Relaxed structures from a DFT study of these cases:
- a 2-atom Ti cluster on bare β-Mo2N(001)
- a single Ti adatom on bare β-Mo2N(001)
- a 3-atom Ti cluster on bare β-Mo2N(001)
- a 4-atom Ti cluster on bare β-Mo2N(001)
- a 5-atom Ti cluster on bare β-Mo2N(001)
- a 6-atom Ti cluster on bare β-Mo2N(001)

They can include metastable forms and reference structures, such as a clean host or a free molecule. Learned potentials proposed many of the starting structures, and made any amorphous part.

A slab (Mo64N32Ti5, net moment 2.1 μB), relaxed in r2SCAN+rVV10 with the first 48 atoms held:
101
Lattice="12.0144 0 0 0 12.0144 0 0 0 24.9" pbc="T T F"
Mo 3.004 0 2
Mo 9.011 0 2
Mo 0 3.004 2
Mo 6.007 3.004 2
Mo 3.004 6.007 2
Mo 9.011 6.007 2
Mo 0 9.011 2
Mo 6.007 9.011 2
N 4.505 1.502 2.11
N 10.513 1.502 2.11
N 1.502 4.505 2.11
N 7.509 4.505 2.11
N 4.505 7.509 2.11
N 10.513 7.509 2.11
N 1.502 10.513 2.11
N 7.509 10.513 2.11
Mo 0 0 2.221
Mo 6.007 0 2.221
Mo 3.004 3.004 2.221
Mo 9.011 3.004 2.221
Mo 0 6.007 2.221
Mo 6.007 6.007 2.221
Mo 3.004 9.011 2.221
Mo 9.011 9.011 2.221
Mo 1.502 1.502 3.975
Mo 7.509 1.502 3.975
Mo 4.505 4.505 3.975
Mo 10.513 4.505 3.975
Mo 1.502 7.509 3.975
Mo 7.509 7.509 3.975
Mo 4.505 10.513 3.975
Mo 10.513 10.513 3.975
N 3.004 0 4.085
N 9.011 0 4.085
N 0 3.004 4.085
N 6.007 3.004 4.085
N 3.004 6.007 4.085
N 9.011 6.007 4.085
N 0 9.011 4.085
N 6.007 9.011 4.085
Mo 4.505 1.502 4.196
Mo 10.513 1.502 4.196
Mo 1.502 4.505 4.196
Mo 7.509 4.505 4.196
Mo 4.505 7.509 4.196
Mo 10.513 7.509 4.196
Mo 1.502 10.513 4.196
Mo 7.509 10.513 4.196
Mo 3.006 2.989 6.007
Mo 0.025 11.985 6.043
N 1.49 1.508 6.07
N 7.522 1.504 6.062
Mo 8.991 3.031 6.064
N 4.495 4.504 6.071
N 10.515 4.499 6.063
N 1.504 7.498 6.058
N 7.503 7.509 6.07
Mo 3.032 8.99 6.147
N 4.519 10.516 6.061
N 10.505 10.52 6.062
Mo 6.027 0.009 6.155
Mo 5.987 6.007 6.174
Mo 11.982 6.006 6.153
Mo 9.036 9.015 6.177
Mo 6.024 3.046 6.271
Mo 0.079 3.086 6.301
Mo 9.021 6.027 6.287
Mo 3.072 6.062 6.285
Mo 5.972 8.979 6.296
Mo 12.011 8.984 6.282
Mo 8.91 11.921 6.295
Mo 2.974 11.997 6.27
Mo 4.514 1.492 8.013
Mo 10.492 1.498 8.022
N 3.075 3.077 8.031
Mo 1.54 4.514 8.026
Mo 7.482 4.551 7.986
Mo 1.48 7.547 8.035
Mo 4.504 7.517 7.984
Mo 10.517 7.518 7.992
Mo 1.532 10.456 7.98
Mo 7.471 10.493 8.024
Mo 4.415 10.562 8.039
Mo 7.4 1.449 8.102
Mo 4.664 4.573 8.088
Mo 10.601 4.579 8.112
Mo 7.55 7.47 8.051
Mo 10.421 10.459 8.119
Mo 1.513 1.472 8.169
N 8.924 3.093 8.154
N 0.051 11.895 8.153
N 0.021 6.097 8.358
N 6.032 6.094 8.423
N 8.987 8.933 8.382
N 3.029 8.973 8.358
N 5.927 11.956 8.359
Ti 0.141 3.086 9.74
Ti 8.879 11.868 9.72
Ti 2.95 2.764 9.922
Ti 11.581 0.406 10.026
Ti 9.402 2.546 9.999

A slab (Mo64N32Ti5, net moment 0.4 μB), relaxed in RPBE with the first 48 atoms held:
101
Lattice="12.0144 0 0 0 12.0144 0 0 0 24.9" pbc="T T F"
Mo 3.004 0 2
Mo 9.011 0 2
Mo 0 3.004 2
Mo 6.007 3.004 2
Mo 3.004 6.007 2
Mo 9.011 6.007 2
Mo 0 9.011 2
Mo 6.007 9.011 2
N 4.505 1.502 2.11
N 10.513 1.502 2.11
N 1.502 4.505 2.11
N 7.509 4.505 2.11
N 4.505 7.509 2.11
N 10.513 7.509 2.11
N 1.502 10.513 2.11
N 7.509 10.513 2.11
Mo 0 0 2.221
Mo 6.007 0 2.221
Mo 3.004 3.004 2.221
Mo 9.011 3.004 2.221
Mo 0 6.007 2.221
Mo 6.007 6.007 2.221
Mo 3.004 9.011 2.221
Mo 9.011 9.011 2.221
Mo 1.502 1.502 3.975
Mo 7.509 1.502 3.975
Mo 4.505 4.505 3.975
Mo 10.513 4.505 3.975
Mo 1.502 7.509 3.975
Mo 7.509 7.509 3.975
Mo 4.505 10.513 3.975
Mo 10.513 10.513 3.975
N 3.004 0 4.085
N 9.011 0 4.085
N 0 3.004 4.085
N 6.007 3.004 4.085
N 3.004 6.007 4.085
N 9.011 6.007 4.085
N 0 9.011 4.085
N 6.007 9.011 4.085
Mo 4.505 1.502 4.196
Mo 10.513 1.502 4.196
Mo 1.502 4.505 4.196
Mo 7.509 4.505 4.196
Mo 4.505 7.509 4.196
Mo 10.513 7.509 4.196
Mo 1.502 10.513 4.196
Mo 7.509 10.513 4.196
N 1.496 1.504 6.093
N 7.517 1.506 6.105
N 4.5 4.507 6.113
N 10.519 4.5 6.108
N 1.5 7.502 6.114
N 7.506 7.512 6.122
N 4.511 10.516 6.117
N 10.507 10.522 6.12
Mo 6.02 0.01 6.229
Mo 3.017 2.99 6.188
Mo 9 3.023 6.169
Mo 5.998 6.002 6.228
Mo 11.984 6.002 6.243
Mo 3.014 8.999 6.227
Mo 9.03 9.018 6.248
Mo 0.002 11.999 6.195
Mo 6.012 3.026 6.318
Mo 0.06 3.064 6.338
Mo 3.04 6.038 6.33
Mo 9.019 6.03 6.339
Mo 5.995 9 6.345
Mo 12.01 8.991 6.347
Mo 8.93 11.942 6.33
Mo 2.985 12.007 6.327
Mo 4.476 1.482 8.131
Mo 10.472 1.5 8.117
Mo 1.532 4.498 8.138
Mo 4.641 4.568 8.136
Mo 7.475 4.555 8.076
Mo 1.493 7.524 8.117
Mo 4.508 7.513 8.062
Mo 7.537 7.483 8.127
Mo 10.521 7.517 8.093
Mo 1.541 10.441 8.066
Mo 4.451 10.532 8.118
Mo 7.48 10.497 8.119
Mo 7.429 1.443 8.175
Mo 1.45 1.458 8.203
Mo 10.568 4.549 8.184
Mo 10.428 10.493 8.207
N 3.075 3.085 8.269
N 8.909 3.087 8.302
N 0.071 11.876 8.401
N 0.012 6.082 8.489
N 6.02 6.088 8.525
N 8.991 8.943 8.481
N 3.032 8.968 8.483
N 5.931 11.968 8.476
Ti 0.076 3.205 9.925
Ti 8.805 11.837 9.907
Ti 2.796 2.553 10.101
Ti 11.478 0.523 10.223
Ti 9.386 2.514 10.182

A slab (Mo64N32Ti5, net moment 1.7 μB), relaxed in r2SCAN+rVV10 with the first 48 atoms held:
101
Lattice="12.0144 0 0 0 12.0144 0 0 0 24.9" pbc="T T F"
Mo 3.004 0 2
Mo 9.011 0 2
Mo 0 3.004 2
Mo 6.007 3.004 2
Mo 3.004 6.007 2
Mo 9.011 6.007 2
Mo 0 9.011 2
Mo 6.007 9.011 2
N 4.505 1.502 2.11
N 10.513 1.502 2.11
N 1.502 4.505 2.11
N 7.509 4.505 2.11
N 4.505 7.509 2.11
N 10.513 7.509 2.11
N 1.502 10.513 2.11
N 7.509 10.513 2.11
Mo 0 0 2.221
Mo 6.007 0 2.221
Mo 3.004 3.004 2.221
Mo 9.011 3.004 2.221
Mo 0 6.007 2.221
Mo 6.007 6.007 2.221
Mo 3.004 9.011 2.221
Mo 9.011 9.011 2.221
Mo 1.502 1.502 3.975
Mo 7.509 1.502 3.975
Mo 4.505 4.505 3.975
Mo 10.513 4.505 3.975
Mo 1.502 7.509 3.975
Mo 7.509 7.509 3.975
Mo 4.505 10.513 3.975
Mo 10.513 10.513 3.975
N 3.004 0 4.085
N 9.011 0 4.085
N 0 3.004 4.085
N 6.007 3.004 4.085
N 3.004 6.007 4.085
N 9.011 6.007 4.085
N 0 9.011 4.085
N 6.007 9.011 4.085
Mo 4.505 1.502 4.196
Mo 10.513 1.502 4.196
Mo 1.502 4.505 4.196
Mo 7.509 4.505 4.196
Mo 4.505 7.509 4.196
Mo 10.513 7.509 4.196
Mo 1.502 10.513 4.196
Mo 7.509 10.513 4.196
Mo 6.039 5.975 5.971
Mo 2.971 9.043 5.971
Mo 11.996 0.02 6.124
N 1.501 1.509 6.06
N 7.506 1.491 6.06
Mo 9.03 2.985 6.123
N 4.496 4.516 6.07
N 10.52 4.504 6.06
N 1.512 7.499 6.07
N 7.495 7.516 6.072
N 4.512 10.499 6.072
N 10.502 10.51 6.06
Mo 3.022 3.01 6.177
Mo 0.006 6.026 6.177
Mo 9.006 8.991 6.177
Mo 5.988 12.009 6.177
Mo 3.027 0.022 6.277
Mo 9.054 0.043 6.292
Mo 5.984 2.98 6.276
Mo 11.971 2.96 6.295
Mo 2.913 5.917 6.317
Mo 9.033 6.03 6.277
Mo 11.991 8.987 6.276
Mo 6.095 9.099 6.32
Mo 1.527 1.443 8.039
Mo 4.506 1.503 7.985
Mo 10.512 1.501 7.974
Mo 7.483 1.565 8.039
Mo 1.499 4.503 8.037
Mo 7.533 4.484 7.998
Mo 10.453 4.531 8.039
N 6.033 5.98 7.997
Mo 10.514 7.51 7.984
N 2.976 9.036 7.997
Mo 1.48 10.537 7.998
Mo 7.515 10.519 8.035
Mo 10.575 10.487 8.039
Mo 4.435 4.41 8.125
Mo 1.407 7.439 8.125
Mo 7.609 7.579 8.125
Mo 4.576 10.613 8.125
Mo 4.506 7.509 8.159
N 11.991 0.025 8.337
N 9.036 2.98 8.337
N 6.048 0.092 8.376
N 2.965 2.914 8.375
N 11.925 5.968 8.375
N 9.103 9.051 8.376
Ti 3.022 6.026 9.759
Ti 5.994 8.998 9.754
Ti 6.096 5.92 9.937
Ti 2.916 9.1 9.937
Ti 4.512 7.516 11.156

A slab (Mo64N32Ti5, net moment 0.1 μB), relaxed in RPBE with the first 48 atoms held:
101
Lattice="12.0144 0 0 0 12.0144 0 0 0 24.9" pbc="T T F"
Mo 3.004 0 2
Mo 9.011 0 2
Mo 0 3.004 2
Mo 6.007 3.004 2
Mo 3.004 6.007 2
Mo 9.011 6.007 2
Mo 0 9.011 2
Mo 6.007 9.011 2
N 4.505 1.502 2.11
N 10.513 1.502 2.11
N 1.502 4.505 2.11
N 7.509 4.505 2.11
N 4.505 7.509 2.11
N 10.513 7.509 2.11
N 1.502 10.513 2.11
N 7.509 10.513 2.11
Mo 0 0 2.221
Mo 6.007 0 2.221
Mo 3.004 3.004 2.221
Mo 9.011 3.004 2.221
Mo 0 6.007 2.221
Mo 6.007 6.007 2.221
Mo 3.004 9.011 2.221
Mo 9.011 9.011 2.221
Mo 1.502 1.502 3.975
Mo 7.509 1.502 3.975
Mo 4.505 4.505 3.975
Mo 10.513 4.505 3.975
Mo 1.502 7.509 3.975
Mo 7.509 7.509 3.975
Mo 4.505 10.513 3.975
Mo 10.513 10.513 3.975
N 3.004 0 4.085
N 9.011 0 4.085
N 0 3.004 4.085
N 6.007 3.004 4.085
N 3.004 6.007 4.085
N 9.011 6.007 4.085
N 0 9.011 4.085
N 6.007 9.011 4.085
Mo 4.505 1.502 4.196
Mo 10.513 1.502 4.196
Mo 1.502 4.505 4.196
Mo 7.509 4.505 4.196
Mo 4.505 7.509 4.196
Mo 10.513 7.509 4.196
Mo 1.502 10.513 4.196
Mo 7.509 10.513 4.196
N 1.504 1.508 6.11
N 7.506 1.496 6.11
N 4.497 4.513 6.113
N 10.518 4.508 6.111
Mo 6.033 5.982 6.095
N 1.509 7.5 6.113
N 7.502 7.518 6.113
Mo 2.978 9.036 6.095
N 4.514 10.506 6.113
N 10.507 10.51 6.11
Mo 12.002 0.012 6.199
Mo 3.019 3.009 6.247
Mo 9.023 2.991 6.199
Mo 0.006 6.023 6.247
Mo 9.005 8.995 6.247
Mo 5.992 12.009 6.247
Mo 3.023 0.017 6.332
Mo 9.041 0.03 6.337
Mo 5.988 2.987 6.332
Mo 11.985 2.974 6.337
Mo 9.028 6.027 6.332
Mo 11.998 8.992 6.332
Mo 2.936 5.94 6.363
Mo 6.075 9.078 6.363
Mo 1.512 1.457 8.114
Mo 4.505 1.502 8.075
Mo 7.499 1.546 8.114
Mo 10.513 1.502 8.061
Mo 1.508 4.511 8.127
Mo 7.537 4.478 8.1
Mo 10.468 4.516 8.114
N 6.035 5.979 8.141
Mo 10.513 7.509 8.075
N 2.976 9.039 8.141
Mo 1.474 10.54 8.1
Mo 7.503 10.507 8.126
Mo 10.557 10.502 8.114
Mo 4.436 4.429 8.197
Mo 1.425 7.44 8.197
Mo 7.586 7.578 8.197
Mo 4.574 10.589 8.197
Mo 4.505 7.509 8.307
N 11.988 0.027 8.466
N 6.044 0.082 8.48
N 2.967 2.921 8.48
N 9.037 2.977 8.466
N 11.932 5.97 8.48
N 9.093 9.048 8.479
Ti 2.993 5.997 9.941
Ti 6.018 9.022 9.941
Ti 6.114 5.9 10.097
Ti 2.897 9.118 10.097
Ti 4.506 7.51 11.249

A slab (Mo64N32Ti6, net moment 0.1 μB), relaxed in PBEsol with the first 48 atoms held:
102
Lattice="12.0144 0 0 0 12.0144 0 0 0 24.9" pbc="T T F"
Mo 3.004 0 2
Mo 9.011 0 2
Mo 0 3.004 2
Mo 6.007 3.004 2
Mo 3.004 6.007 2
Mo 9.011 6.007 2
Mo 0 9.011 2
Mo 6.007 9.011 2
N 4.505 1.502 2.11
N 10.513 1.502 2.11
N 1.502 4.505 2.11
N 7.509 4.505 2.11
N 4.505 7.509 2.11
N 10.513 7.509 2.11
N 1.502 10.513 2.11
N 7.509 10.513 2.11
Mo 0 0 2.221
Mo 6.007 0 2.221
Mo 3.004 3.004 2.221
Mo 9.011 3.004 2.221
Mo 0 6.007 2.221
Mo 6.007 6.007 2.221
Mo 3.004 9.011 2.221
Mo 9.011 9.011 2.221
Mo 1.502 1.502 3.975
Mo 7.509 1.502 3.975
Mo 4.505 4.505 3.975
Mo 10.513 4.505 3.975
Mo 1.502 7.509 3.975
Mo 7.509 7.509 3.975
Mo 4.505 10.513 3.975
Mo 10.513 10.513 3.975
N 3.004 0 4.085
N 9.011 0 4.085
N 0 3.004 4.085
N 6.007 3.004 4.085
N 3.004 6.007 4.085
N 9.011 6.007 4.085
N 0 9.011 4.085
N 6.007 9.011 4.085
Mo 4.505 1.502 4.196
Mo 10.513 1.502 4.196
Mo 1.502 4.505 4.196
Mo 7.509 4.505 4.196
Mo 4.505 7.509 4.196
Mo 10.513 7.509 4.196
Mo 1.502 10.513 4.196
Mo 7.509 10.513 4.196
Mo 11.981 0.041 5.983
N 1.506 1.504 6.042
N 10.508 4.51 6.046
Mo 9.012 9.018 6.012
N 4.5 10.515 6.047
N 10.521 10.514 6.011
Mo 5.982 0.028 6.124
N 7.505 1.501 6.054
Mo 8.97 3.022 6.132
N 4.508 4.508 6.056
Mo 0.03 6 6.145
N 1.511 7.507 6.058
N 7.518 7.51 6.056
Mo 3.03 8.982 6.126
Mo 3.091 0.078 6.248
Mo 0.031 3.047 6.24
Mo 2.984 3.008 6.158
Mo 6.026 6.003 6.157
Mo 11.964 8.926 6.235
Mo 5.973 8.963 6.24
Mo 9.019 0.008 6.256
Mo 6.024 3.027 6.26
Mo 2.992 5.996 6.266
Mo 8.964 5.957 6.254
Mo 1.505 10.536 7.942
N 0.027 0.063 8.029
Mo 4.525 1.517 8.018
Mo 1.503 4.516 7.977
Mo 4.493 4.523 8.026
Mo 7.513 4.497 7.974
Mo 10.532 4.481 8.015
Mo 4.539 7.465 7.977
N 8.951 8.922 8.012
Mo 7.585 1.447 8.054
Mo 10.492 1.477 8.057
Mo 1.597 1.572 8.079
Mo 7.372 7.416 8.062
Mo 1.393 7.5 8.09
Mo 10.494 7.507 8.058
Mo 4.538 10.549 8.074
Mo 7.515 10.523 8.075
Mo 10.521 10.504 8.077
N 3.089 8.9 8.237
N 6.026 0.043 8.268
N 3.025 3.092 8.336
N 8.991 3.058 8.283
N 12.008 5.934 8.313
N 5.981 5.926 8.382
Ti 3.145 0.158 9.68
Ti 9.243 11.849 9.702
Ti 11.774 9.053 9.751
Ti 8.806 9.038 9.912
Ti 2.445 9.608 9.998
Ti 0.346 11.761 9.964

A slab (Mo64N32Ti6), relaxed in PBEsol with the first 48 atoms held:
102
Lattice="12.0144 0 0 0 12.0144 0 0 0 24.9" pbc="T T F"
Mo 3.004 0 2
Mo 9.011 0 2
Mo 0 3.004 2
Mo 6.007 3.004 2
Mo 3.004 6.007 2
Mo 9.011 6.007 2
Mo 0 9.011 2
Mo 6.007 9.011 2
N 4.505 1.502 2.11
N 10.513 1.502 2.11
N 1.502 4.505 2.11
N 7.509 4.505 2.11
N 4.505 7.509 2.11
N 10.513 7.509 2.11
N 1.502 10.513 2.11
N 7.509 10.513 2.11
Mo 0 0 2.221
Mo 6.007 0 2.221
Mo 3.004 3.004 2.221
Mo 9.011 3.004 2.221
Mo 0 6.007 2.221
Mo 6.007 6.007 2.221
Mo 3.004 9.011 2.221
Mo 9.011 9.011 2.221
Mo 1.502 1.502 3.975
Mo 7.509 1.502 3.975
Mo 4.505 4.505 3.975
Mo 10.513 4.505 3.975
Mo 1.502 7.509 3.975
Mo 7.509 7.509 3.975
Mo 4.505 10.513 3.975
Mo 10.513 10.513 3.975
N 3.004 0 4.085
N 9.011 0 4.085
N 0 3.004 4.085
N 6.007 3.004 4.085
N 3.004 6.007 4.085
N 9.011 6.007 4.085
N 0 9.011 4.085
N 6.007 9.011 4.085
Mo 4.505 1.502 4.196
Mo 10.513 1.502 4.196
Mo 1.502 4.505 4.196
Mo 7.509 4.505 4.196
Mo 4.505 7.509 4.196
Mo 10.513 7.509 4.196
Mo 1.502 10.513 4.196
Mo 7.509 10.513 4.196
Mo 9.055 8.964 5.918
Mo 5.965 0.048 5.973
Mo 12 0.001 6.03
N 10.518 4.501 6.044
N 10.519 10.506 6.029
N 1.496 1.503 6.062
N 7.509 1.51 6.058
Mo 8.987 3.013 6.148
N 4.509 4.505 6.054
Mo 0.057 5.975 6.118
N 1.51 7.508 6.05
N 7.513 7.512 6.061
Mo 3.03 8.974 6.148
N 4.505 10.508 6.062
Mo 3.025 0.016 6.238
Mo 9.055 0.058 6.227
Mo 0.055 3.049 6.249
Mo 2.982 3.008 6.152
Mo 6.021 6.019 6.17
Mo 5.917 8.934 6.236
Mo 6.049 3.037 6.263
Mo 3.008 5.988 6.267
Mo 8.967 5.961 6.25
Mo 0.017 9.016 6.275
N 8.991 8.944 7.936
N 0.046 0.073 8.033
N 5.981 0.06 7.983
Mo 4.487 1.532 7.986
Mo 1.505 4.496 7.973
Mo 4.509 4.495 8.023
Mo 7.514 4.518 7.982
Mo 10.517 4.502 8.012
Mo 4.535 7.528 8.029
Mo 10.551 7.478 8.036
Mo 7.497 10.506 8.005
Mo 7.635 1.533 8.1
Mo 10.489 1.491 8.093
Mo 1.619 1.592 8.065
Mo 1.47 7.533 8.053
Mo 7.381 7.469 8.11
Mo 4.471 10.435 8.104
Mo 1.492 10.525 8.064
Mo 10.456 10.516 8.106
N 9.02 3.085 8.331
N 0.043 5.939 8.268
N 3.016 8.96 8.308
N 3.034 3.069 8.375
N 5.971 5.942 8.352
Ti 11.928 9.169 9.613
Ti 8.847 11.615 9.815
Ti 5.969 0.101 9.888
Ti 11.918 0.064 9.928
Ti 9.062 8.768 9.881
Ti 6.416 9.455 9.913

A slab (Mo64N32Ti6), relaxed in PBEsol with the first 48 atoms held:
102
Lattice="12.0144 0 0 0 12.0144 0 0 0 24.9" pbc="T T F"
Mo 3.004 0 2
Mo 9.011 0 2
Mo 0 3.004 2
Mo 6.007 3.004 2
Mo 3.004 6.007 2
Mo 9.011 6.007 2
Mo 0 9.011 2
Mo 6.007 9.011 2
N 4.505 1.502 2.11
N 10.513 1.502 2.11
N 1.502 4.505 2.11
N 7.509 4.505 2.11
N 4.505 7.509 2.11
N 10.513 7.509 2.11
N 1.502 10.513 2.11
N 7.509 10.513 2.11
Mo 0 0 2.221
Mo 6.007 0 2.221
Mo 3.004 3.004 2.221
Mo 9.011 3.004 2.221
Mo 0 6.007 2.221
Mo 6.007 6.007 2.221
Mo 3.004 9.011 2.221
Mo 9.011 9.011 2.221
Mo 1.502 1.502 3.975
Mo 7.509 1.502 3.975
Mo 4.505 4.505 3.975
Mo 10.513 4.505 3.975
Mo 1.502 7.509 3.975
Mo 7.509 7.509 3.975
Mo 4.505 10.513 3.975
Mo 10.513 10.513 3.975
N 3.004 0 4.085
N 9.011 0 4.085
N 0 3.004 4.085
N 6.007 3.004 4.085
N 3.004 6.007 4.085
N 9.011 6.007 4.085
N 0 9.011 4.085
N 6.007 9.011 4.085
Mo 4.505 1.502 4.196
Mo 10.513 1.502 4.196
Mo 1.502 4.505 4.196
Mo 7.509 4.505 4.196
Mo 4.505 7.509 4.196
Mo 10.513 7.509 4.196
Mo 1.502 10.513 4.196
Mo 7.509 10.513 4.196
Mo 8.978 3.031 6.015
N 1.501 7.503 6.048
N 4.511 10.51 6.048
N 10.505 10.521 6.037
Mo 0.036 11.991 5.985
N 1.494 1.516 6.053
N 7.513 1.491 6.051
N 4.505 4.508 6.055
N 10.517 4.498 6.055
Mo -0.001 5.997 6.141
Mo 6.001 6.03 6.146
N 7.507 7.513 6.056
Mo 3.022 8.988 6.128
Mo 9.019 9.006 6.088
Mo 6.004 0.022 6.152
Mo 2.996 2.99 6.163
Mo 9.001 6 6.239
Mo 12.004 9.022 6.24
Mo 3.028 0.026 6.25
Mo 5.981 2.977 6.25
Mo 0.064 3.081 6.281
Mo 3.026 6.033 6.262
Mo 5.965 8.959 6.255
Mo 8.961 11.962 6.276
N 0.055 -0.001 8.012
Mo 4.496 1.498 7.973
N 8.98 3.03 8.025
Mo 1.493 4.508 8.029
Mo 4.529 4.479 8.024
Mo 7.479 4.511 7.995
Mo 7.453 7.361 8.045
Mo 4.496 7.508 7.966
Mo 10.525 7.529 8.021
Mo 1.469 7.568 8.017
Mo 1.548 10.5 7.986
Mo 4.476 10.519 8.017
Mo 7.422 1.432 8.082
Mo 10.519 1.521 8.146
Mo 1.58 1.572 8.092
Mo 10.564 4.619 8.088
N 8.921 8.937 8.13
Mo 7.519 10.505 8.052
Mo 10.557 10.501 8.113
N 3.072 3.031 8.339
N 0.046 6.078 8.318
N 3.028 8.988 8.306
N 5.916 11.993 8.328
N 5.936 5.981 8.352
Ti 0.016 3.002 9.736
Ti 8.989 11.998 9.695
Ti 8.937 3.104 9.942
Ti 9.449 9.187 9.944
Ti 0.088 11.92 9.955
Ti 10.526 1.496 10.978

A slab (Mo64N32Ti6, net moment 0.6 μB), relaxed in PBEsol with the first 48 atoms held:
102
Lattice="12.0144 0 0 0 12.0144 0 0 0 24.9" pbc="T T F"
Mo 3.004 0 2
Mo 9.011 0 2
Mo 0 3.004 2
Mo 6.007 3.004 2
Mo 3.004 6.007 2
Mo 9.011 6.007 2
Mo 0 9.011 2
Mo 6.007 9.011 2
N 4.505 1.502 2.11
N 10.513 1.502 2.11
N 1.502 4.505 2.11
N 7.509 4.505 2.11
N 4.505 7.509 2.11
N 10.513 7.509 2.11
N 1.502 10.513 2.11
N 7.509 10.513 2.11
Mo 0 0 2.221
Mo 6.007 0 2.221
Mo 3.004 3.004 2.221
Mo 9.011 3.004 2.221
Mo 0 6.007 2.221
Mo 6.007 6.007 2.221
Mo 3.004 9.011 2.221
Mo 9.011 9.011 2.221
Mo 1.502 1.502 3.975
Mo 7.509 1.502 3.975
Mo 4.505 4.505 3.975
Mo 10.513 4.505 3.975
Mo 1.502 7.509 3.975
Mo 7.509 7.509 3.975
Mo 4.505 10.513 3.975
Mo 10.513 10.513 3.975
N 3.004 0 4.085
N 9.011 0 4.085
N 0 3.004 4.085
N 6.007 3.004 4.085
N 3.004 6.007 4.085
N 9.011 6.007 4.085
N 0 9.011 4.085
N 6.007 9.011 4.085
Mo 4.505 1.502 4.196
Mo 10.513 1.502 4.196
Mo 1.502 4.505 4.196
Mo 7.509 4.505 4.196
Mo 4.505 7.509 4.196
Mo 10.513 7.509 4.196
Mo 1.502 10.513 4.196
Mo 7.509 10.513 4.196
Mo 5.978 0.037 5.979
N 1.496 1.501 6.05
N 7.511 1.508 6.04
N 4.498 4.513 6.045
Mo 3 9.024 6.006
N 4.512 10.515 6.013
N 10.507 10.516 6.043
Mo 11.988 0.031 6.116
Mo 2.961 3.021 6.127
N 10.514 4.509 6.054
Mo 6.038 6.002 6.144
N 1.51 7.513 6.053
N 7.518 7.507 6.054
Mo 9.032 8.988 6.119
Mo 9.094 0.078 6.24
Mo 6.036 3.05 6.242
Mo 8.993 3.006 6.155
Mo 0.016 6.009 6.152
Mo 5.956 8.924 6.233
Mo 11.979 8.963 6.242
Mo 3.011 0.01 6.262
Mo 0.009 3.025 6.264
Mo 2.954 5.955 6.257
Mo 8.997 5.992 6.27
Mo 7.514 10.536 7.935
N 6.036 0.063 8.024
Mo 10.529 1.51 8.013
Mo 1.509 4.504 7.97
Mo 4.525 4.484 8.01
Mo 7.51 4.513 7.973
Mo 10.5 4.522 8.021
Mo 10.544 7.47 7.976
N 2.948 8.919 8.004
Mo 1.571 1.456 8.051
Mo 4.495 1.48 8.053
Mo 7.606 1.57 8.073
Mo 1.359 7.421 8.058
Mo 4.481 7.508 8.055
Mo 7.398 7.498 8.084
Mo 1.5 10.518 8.08
Mo 4.512 10.5 8.075
Mo 10.534 10.551 8.067
N 9.094 8.9 8.228
N 0.017 0.04 8.26
N 2.983 3.063 8.279
N 9.033 3.09 8.336
N 6.004 5.931 8.315
N 11.986 5.929 8.382
Ti 9.15 0.161 9.689
Ti 5.778 9.022 9.731
Ti 3.207 11.892 9.651
Ti 2.756 9.05 9.9
Ti 8.449 9.608 9.993
Ti 6.377 11.739 9.953

A slab (Mo64N32Ti6), relaxed in PBEsol with the first 48 atoms held:
102
Lattice="12.0144 0 0 0 12.0144 0 0 0 24.9" pbc="T T F"
Mo 3.004 0 2
Mo 9.011 0 2
Mo 0 3.004 2
Mo 6.007 3.004 2
Mo 3.004 6.007 2
Mo 9.011 6.007 2
Mo 0 9.011 2
Mo 6.007 9.011 2
N 4.505 1.502 2.11
N 10.513 1.502 2.11
N 1.502 4.505 2.11
N 7.509 4.505 2.11
N 4.505 7.509 2.11
N 10.513 7.509 2.11
N 1.502 10.513 2.11
N 7.509 10.513 2.11
Mo 0 0 2.221
Mo 6.007 0 2.221
Mo 3.004 3.004 2.221
Mo 9.011 3.004 2.221
Mo 0 6.007 2.221
Mo 6.007 6.007 2.221
Mo 3.004 9.011 2.221
Mo 9.011 9.011 2.221
Mo 1.502 1.502 3.975
Mo 7.509 1.502 3.975
Mo 4.505 4.505 3.975
Mo 10.513 4.505 3.975
Mo 1.502 7.509 3.975
Mo 7.509 7.509 3.975
Mo 4.505 10.513 3.975
Mo 10.513 10.513 3.975
N 3.004 0 4.085
N 9.011 0 4.085
N 0 3.004 4.085
N 6.007 3.004 4.085
N 3.004 6.007 4.085
N 9.011 6.007 4.085
N 0 9.011 4.085
N 6.007 9.011 4.085
Mo 4.505 1.502 4.196
Mo 10.513 1.502 4.196
Mo 1.502 4.505 4.196
Mo 7.509 4.505 4.196
Mo 4.505 7.509 4.196
Mo 10.513 7.509 4.196
Mo 1.502 10.513 4.196
Mo 7.509 10.513 4.196
Mo 0.033 5.963 5.948
N 1.501 1.493 6.043
Mo 9.029 3.006 6.008
N 4.503 4.506 6.048
N 10.517 4.511 6.043
N 7.511 1.505 6.055
Mo 3.017 2.967 6.114
N 1.497 7.508 6.053
N 7.506 7.516 6.056
Mo 9.002 9.01 6.129
N 4.505 10.513 6.058
N 10.507 10.508 6.058
Mo 0.032 11.998 6.136
Mo 6.007 0.016 6.16
Mo 5.956 2.955 6.247
Mo 6.002 6.038 6.156
Mo 3.04 6.056 6.246
Mo 2.998 9.003 6.163
Mo 0.066 9.091 6.236
Mo 8.969 11.972 6.247
Mo 3.015 0 6.264
Mo 0.001 3.008 6.264
Mo 8.951 5.976 6.25
Mo 5.997 9.016 6.274
Mo 1.465 1.547 8.043
Mo 4.504 1.522 7.964
Mo 10.504 1.482 8.044
N 8.95 2.959 8.02
Mo 1.507 4.508 8.029
Mo 4.497 4.523 8.012
Mo 7.492 4.47 8.014
N 0.027 6.05 7.991
Mo 4.489 7.516 7.966
Mo 10.533 7.5 7.968
Mo 1.497 10.504 7.966
Mo 4.509 10.515 8.025
Mo 7.474 10.562 7.965
Mo 7.419 1.395 8.055
Mo 10.508 4.502 8.147
Mo 7.5 7.436 8.089
Mo 1.582 7.6 8.058
Mo 10.581 10.55 8.055
N 8.911 9.12 8.242
N 3.056 2.984 8.264
N 5.926 6.024 8.315
N 0.059 11.983 8.305
N 3.04 9.053 8.364
N 5.931 12.001 8.378
Ti 0.021 3.023 9.734
Ti 8.931 5.931 9.69
Ti 9.714 8.56 9.936
Ti 9.017 2.813 9.965
Ti 0.094 6.066 9.962
Ti 10.547 4.511 10.994
